Relaxed crystal structures

Sc4ZrN5 (Immm), relaxed in r2SCAN+rVV10:
{"group": "Immm", "cell": {"a": 3.187, "b": 4.5, "c": 15.938}, "sites": [["Sc", "4i", 0, 0, 0.2013], ["Sc", "4i", 0, 0, 0.3978], ["Zr", "2a", 0, 0, 0], ["N", "2d", 0.5, 0, 0.5], ["N", "4j", 0.5, 0, 0.0995], ["N", "4j", 0.5, 0, 0.3]]}

Zr5N6F2 (R-3m), relaxed in r2SCAN+rVV10:
{"group": "R-3m", "cell": {"a": 3.508, "c": 43.872}, "sites": [["Zr", "3a", 0, 0, 0], ["Zr", "6c", 0, 0, 0.3964], ["Zr", "6c", 0, 0, 0.1244], ["N", "6c", 0, 0, 0.3081], ["N", "6c", 0, 0, 0.0741], ["N", "6c", 0, 0, 0.4468], ["F", "6c", 0, 0, 0.1814]]}

Bi2Zr6N5 (R-3m), relaxed in r2SCAN+rVV10:
{"group": "R-3m", "cell": {"a": 3.278, "c": 65.353}, "sites": [["Zr", "6c", 0, 0, 0.353], ["Zr", "6c", 0, 0, 0.0606], ["Zr", "6c", 0, 0, 0.234], ["N", "3a", 0, 0, 0], ["N", "6c", 0, 0, 0.2933], ["N", "6c", 0, 0, 0.4133], ["Bi", "6c", 0, 0, 0.1382]]}

Pb2Zr6N5 (R-3m), relaxed in r2SCAN+rVV10:
{"group": "R-3m", "cell": {"a": 3.268, "c": 65.644}, "sites": [["Zr", "6c", 0, 0, 0.3527], ["Zr", "6c", 0, 0, 0.0604], ["Zr", "6c", 0, 0, 0.2344], ["N", "3a", 0, 0, 0], ["N", "6c", 0, 0, 0.2933], ["N", "6c", 0, 0, 0.4132], ["Pb", "6c", 0, 0, 0.1396]]}

Tl2Zr8N7 (P-3m1), relaxed in r2SCAN+rVV10:
{"group": "P-3m1", "cell": {"a": 3.256, "c": 25.925}, "sites": [["Zr", "2d", "1/3", "2/3", 0.0515], ["Zr", "2c", 0, 0, 0.1508], ["Zr", "2d", "1/3", "2/3", 0.7451], ["Zr", "2d", "1/3", "2/3", 0.3533], ["N", "1a", 0, 0, 0], ["N", "2d", "1/3", "2/3", 0.8987], ["N", "2d", "1/3", "2/3", 0.2032], ["N", "2c", 0, 0, 0.3035], ["Tl", "2d", "1/3", "2/3", 0.55]]}

Zr8Sn2N7 (P-3m1), relaxed in r2SCAN+rVV10:
{"group": "P-3m1", "cell": {"a": 3.251, "c": 26.507}, "sites": [["Zr", "2d", "1/3", "2/3", 0.0505], ["Zr", "2c", 0, 0, 0.1478], ["Zr", "2d", "1/3", "2/3", 0.7507], ["Zr", "2d", "1/3", "2/3", 0.3456], ["N", "1a", 0, 0, 0], ["N", "2d", "1/3", "2/3", 0.9008], ["N", "2d", "1/3", "2/3", 0.1989], ["N", "2c", 0, 0, 0.2976], ["Sn", "2d", "1/3", "2/3", 0.5592]]}

Na2Zr8N9 (R-3m), relaxed in r2SCAN+rVV10:
{"group": "R-3m", "cell": {"a": 3.25, "c": 82.196}, "sites": [["Zr", "6c", 0, 0, 0.3493], ["Zr", "6c", 0, 0, 0.0482], ["Zr", "6c", 0, 0, 0.2535], ["Zr", "6c", 0, 0, 0.4467], ["N", "3a", 0, 0, 0], ["N", "6c", 0, 0, 0.3013], ["N", "6c", 0, 0, 0.3975], ["N", "6c", 0, 0, 0.0962], ["N", "6c", 0, 0, 0.2074], ["Na", "6c", 0, 0, 0.1462]]}

CsZr4N5 (R-3m), relaxed in PBEsol:
{"group": "R-3m", "cell": {"a": 3.276, "c": 44.522}, "sites": [["Cs", "3b", 0, 0, 0.5], ["Zr", "6c", 0, 0, 0.3049], ["Zr", "6c", 0, 0, 0.0902], ["N", "3a", 0, 0, 0], ["N", "6c", 0, 0, 0.3916], ["N", "6c", 0, 0, 0.2214]]}

CsZr4N5 (P63/mmc), relaxed in r2SCAN+rVV10:
{"group": "P6_3/mmc", "cell": {"a": 3.296, "c": 29.859}, "sites": [["Cs", "2d", "1/3", "2/3", 0.75], ["Zr", "4f", "1/3", "2/3", 0.0425], ["Zr", "4e", 0, 0, 0.1353], ["N", "2a", 0, 0, 0], ["N", "4f", "1/3", "2/3", 0.5874], ["N", "4f", "1/3", "2/3", 0.1676]]}
